Crystal record: AgCr4NiTe8 (F-43m)

AgCr4NiTe8 was built from InCr4NiSe8 (F-43m; itself a constructed crystal) by replacing In by Ag, then replacing Se by Te.

PBEsol: plane-wave DFT (our DFT code), gave the structure
PET-OMat-S: machine-learned potential, relaxed for itself

Computing times, on virtual CPUs of a shared AMD EPYC server
Method | k-points | One run
PBEsol (our DFT code) | 6×6×6 | 3 min on 1 CPU
OFR2 (VASP) | 6×6×6 | not given
r2SCAN (our DFT code) | 6×6×6 | 2.8 min on 2 CPUs
HSE12 (VASP) | 3×3×3 | not given
HSE06 (VASP) | 3×3×3 | not given
PET-OMat-S | n/a | 1.3 s on 1 CPU
PBEsol+DMFT (w2dynamics) | 6×6×6 | not given
One run is the wall time to compute the 14-atom cell from scratch, at fixed geometry with those k-points, plus any analysis of its bands, orbitals and charges, which differs between methods. DMFT's k-points and times are for primitive cells, which can have fewer atoms, and one run covers its bands and all the iterations of its loop.

The density of states is a broadened average over interpolated bands, and can be 20% or more from the value at the Fermi level itself. Bulk AgCr4NiTe8 was computed with parallel spins. At its relaxed geometry under PBEsol, one antiparallel start ends about 85 meV per magnetic atom higher, and no other order was tried.

Cubic, F-43m (No. 216), with a = 11.064 Å
Cr 16e (0.1278, 0.1278, 0.6278)
Ni 4a (0, 0, 0)
Te 16e (0.1125, 0.1125, 0.3875), 16e (0.1284, 0.1284, 0.8716)
Ag 4c (1/4, 1/4, 1/4)

Property | Method and value
Formation energy (eV/atom) | PBEsol gives −0.126, PET-OMat-S gives −0.186
Spin moment per atom (μB) | PBEsol gives 0.75
Volume per atom (Å³) | PBEsol gives 24.19, PET-OMat-S gives 25.66
Bulk modulus (GPa) | PBEsol gives 67, PET-OMat-S gives 52
Density of states within 0.4 eV of E_F (states/eV per atom) | PBEsol gives 0.47
Shear modulus (GPa) | PBEsol gives 20, PET-OMat-S gives 15

It has no band gap in PBEsol, and the states at the Fermi level are mainly Te p, Cr d and Ni d. The hybrid HSE06 in our DFT code has no result, as its electronic state failed the program's own checks. The hybrid HSE12 in our DFT code has no result, as its electronic state failed the program's own checks. Dynamical mean-field theory (PBEsol+DMFT in w2dynamics; U = 4.5 eV and J = 0.7 eV on Cr d; U = 8.5 eV and J = 0.93 eV on Ni d; a static U of 2 eV on Te p) describes the paramagnet at 600 K. Such results depend on U and J, and some true Mott insulators stay metals. The paramagnet is a bad metal, in which d electrons of Cr scatter too strongly to form quasiparticles, so it has no mass enhancement. It has unscreened d moments of up to 3.2 μB.

At 0 K, PBEsol finds no imaginary vibration at the zone centre, though r2SCAN in our DFT code finds it unstable, with imaginary vibration at the zone centre (down to 166i cm⁻¹).